Relaxed surfaces of NiGa2 (Fm-3m)

Miller indices refer to the conventional cell with roughly a = 5.6 Å. A slab's termination, or an adsorbate's site, needn't be the most stable one. Unless it was free, the lattice is the bulk crystal's, which may come from another functional.

A (111) slab (10 Ga and 5 Ni atoms), relaxed in r2SCAN:
15
Lattice="3.9785 0 0 -1.9893 3.4455 0 0 0 28.598" pbc="T T F"
Ga 1.989 1.148 7.244
Ni 0 0 7.863
Ga 0 2.297 8.603
Ga 0 0 10.285
Ni 0 2.297 11.039
Ga 1.989 1.148 11.879
Ga 0 2.297 13.489
Ni 1.989 1.148 14.299
Ga 0 0 15.109
Ga 1.989 1.148 16.719
Ni 0 0 17.559
Ga 0 2.297 18.313
Ga 0 0 19.995
Ni 0 2.297 20.735
Ga 1.989 1.148 21.354

A (110) slab (16 Ga and 8 Ni atoms), relaxed in r2SCAN:
24
Lattice="3.9785 0 0 0 5.6265 0 0 0 27.9048" pbc="T T F"
Ni 0 0 7.011
Ga 1.989 1.374 7.031
Ga 1.989 4.253 7.031
Ga 0 1.397 8.973
Ni 1.989 2.813 8.963
Ga 0 4.229 8.973
Ni 0 0 10.978
Ga 1.989 1.406 10.955
Ga 1.989 4.22 10.955
Ni 1.989 2.813 12.937
Ga 0 1.402 12.968
Ga 0 4.225 12.968
Ga 1.989 1.411 14.937
Ga 1.989 4.215 14.937
Ni 0 0 14.967
Ga 0 1.407 16.95
Ni 1.989 2.813 16.926
Ga 0 4.219 16.95
Ni 0 0 18.941
Ga 1.989 1.416 18.932
Ga 1.989 4.21 18.932
Ga 0 1.44 20.874
Ni 1.989 2.813 20.894
Ga 0 4.187 20.874

A (331) slab (20 Ga and 10 Ni atoms), relaxed in r2SCAN:
30
Lattice="3.9785 0 0 1.9893 8.671 0 0 0 26.2426" pbc="T T F"
Ga 1.99 1.229 7.184
Ni 1.991 8.592 7.352
Ga 3.981 7.234 7.631
Ga 3.981 4.526 8.333
Ni 1.991 3.185 8.586
Ga 3.98 1.818 8.899
Ga 1.992 7.754 9.582
Ni 3.981 6.383 9.892
Ga 1.991 5.004 10.222
Ga 1.991 2.29 10.846
Ni 3.98 0.928 11.18
Ga 3.979 8.226 11.494
Ga 3.98 5.474 12.149
Ni 1.99 4.098 12.492
Ga 3.979 2.732 12.805
Ga 3.978 0.006 13.438
Ni 3.978 7.311 13.751
Ga 1.988 5.935 14.093
Ga 1.989 3.184 14.749
Ni 3.977 1.811 15.062
Ga 1.987 0.449 15.397
Ga 3.977 6.405 16.02
Ni 1.987 5.026 16.351
Ga 3.976 3.655 16.66
Ga 3.977 0.92 17.344
Ni 3.976 8.224 17.656
Ga 1.987 6.883 17.909
Ga 1.987 4.175 18.612
Ni 3.977 2.817 18.89
Ga 1.988 1.509 19.059

A (210) slab (40 Ga and 20 Ni atoms), relaxed in r2SCAN:
60
Lattice="5.6265 0 0 0 12.5811 0 0 0 26.5611" pbc="T T F"
Ga 0.278 6.205 7.681
Ga 2.535 12.495 7.681
Ni 5.504 3.908 7.802
Ni 2.936 10.199 7.802
Ga 4.236 1.91 8.257
Ga 1.252 2.05 8.281
Ga 4.204 8.201 8.257
Ga 1.561 8.341 8.281
Ni 0.075 0.014 8.804
Ni 2.739 6.304 8.804
Ga 1.405 4.416 9.562
Ga 4.123 4.466 9.601
Ga 1.409 10.707 9.562
Ga 4.316 10.757 9.601
Ni 2.789 2.5 10.098
Ni 0.025 8.791 10.098
Ga 4.262 0.665 10.743
Ga 4.178 6.956 10.743
Ga 1.381 0.646 10.773
Ga 1.432 6.936 10.773
Ni 5.612 5.086 11.421
Ni 2.827 11.376 11.421
Ga 1.389 3.169 12.013
Ga 4.214 3.155 12
Ga 4.226 9.446 12
Ga 1.424 9.459 12.013
Ni 0 1.287 12.667
Ni 2.814 7.578 12.667
Ga 1.439 5.658 13.279
Ga 4.188 5.665 13.282
Ga 1.374 11.949 13.279
Ga 4.252 11.955 13.282
Ni 2.813 3.745 13.894
Ni 0 10.036 13.894
Ga 4.202 1.864 14.548
Ga 4.238 8.154 14.548
Ga 1.401 1.878 14.561
Ga 1.412 8.168 14.561
Ni 0.014 6.237 15.14
Ni 2.799 12.528 15.14
Ga 1.449 4.367 15.818
Ga 4.195 4.387 15.788
Ga 1.364 10.658 15.818
Ga 4.245 10.677 15.788
Ni 5.602 2.532 16.463
Ni 2.838 8.823 16.463
Ga 1.31 0.566 16.96
Ga 4.218 0.616 16.999
Ga 1.503 6.857 16.96
Ga 4.222 6.907 16.999
Ni 2.888 5.019 17.757
Ni 5.552 11.309 17.757
Ga 4.065 2.982 18.28
Ga 1.422 3.123 18.304
Ga 4.374 9.273 18.28
Ga 1.391 9.413 18.304
Ni 2.69 1.124 18.759
Ni 0.123 7.415 18.759
Ga 5.348 5.118 18.88
Ga 3.092 11.409 18.88
